Relaxed structures from a DFT study of the aqueous oxidation of the In-P bond of InCl2(H2O)-PH2 (a cluster model of InP) by Br2; 3 further explicit waters, multistep oxidation

They can include metastable forms and fragments. Learned potentials proposed many of the starting structures.

The reactants' complex (2 Br, 2 Cl, 10 H, 1 In, 4 O and 1 P atoms, singlet), relaxed in B3LYP-D4 in a continuum of water:
20
pbc="F F F"
O 0.352 0.737 -1.476
In 1.994 0.35 -0.052
Cl 3.83 1.102 -1.463
Cl 2.159 -2.101 -0.232
P 1.446 1.466 2.124
Br -2.679 0.892 3.196
Br -1.883 -0.822 1.76
O -1.271 -1.229 -2.215
O -1.21 2.55 -0.267
O -0.988 -2.626 0.141
H -0.263 1.419 -1.084
H -0.223 -0.035 -1.761
H 2.814 1.692 2.441
H 1.375 0.235 2.831
H -0.936 -1.74 -2.968
H -1.261 -1.854 -1.454
H -0.766 2.69 0.586
H -1.212 3.423 -0.69
H -1.268 -3.519 0.399
H -0.009 -2.63 0.185

The products' complex (2 Br, 2 Cl, 10 H, 1 In, 4 O and 1 P atoms, singlet), relaxed in B3LYP-D4 in a continuum of water:
20
pbc="F F F"
O -1.95 0.284 0.539
In 2.845 -0.027 0.4
Cl 2.007 0.181 2.668
Cl 5.246 0.063 0.509
P -0.771 0.009 -2.872
Br 2.126 -2.311 -0.511
Br 1.919 1.86 -1.028
O -0.647 1.973 1.98
O -1.003 -2.078 0.972
O -1.672 0.785 -1.934
H -0.11 -2.179 0.593
H -1.56 -0.642 0.722
H 0.022 0.826 -3.693
H -1.476 -0.817 -3.764
H -1.818 0.495 -0.459
H -1.435 0.964 1.104
H -0.894 -2.255 1.921
H -1.131 2.194 2.792
H 0.168 1.524 2.282
H 0.132 -0.848 -2.223

An intermediate (2 Br, 2 Cl, 10 H, 1 In, 4 O and 1 P atoms, singlet), relaxed in B3LYP-D4 in a continuum of water:
20
pbc="F F F"
O -1.081 -0.392 0.854
In 0.094 0.842 -0.632
Cl 1.716 1.806 -2.195
Cl -1.775 2.409 -0.817
P 1.222 2.101 1.566
Br 1.428 -0.589 2.884
Br 1.285 4.332 0.975
O -2.048 -2.397 -0.699
O -0.686 -0.601 -2.185
O 1.592 -0.883 -0.321
H -1.453 -1.213 0.439
H -0.516 -0.676 1.609
H 0.584 2.277 2.802
H 2.575 1.989 1.916
H -3.011 -2.497 -0.774
H -1.693 -3.299 -0.652
H -1.21 -0.195 -2.895
H -1.254 -1.311 -1.784
H 1.776 -0.996 0.644
H 2.455 -0.707 -0.736
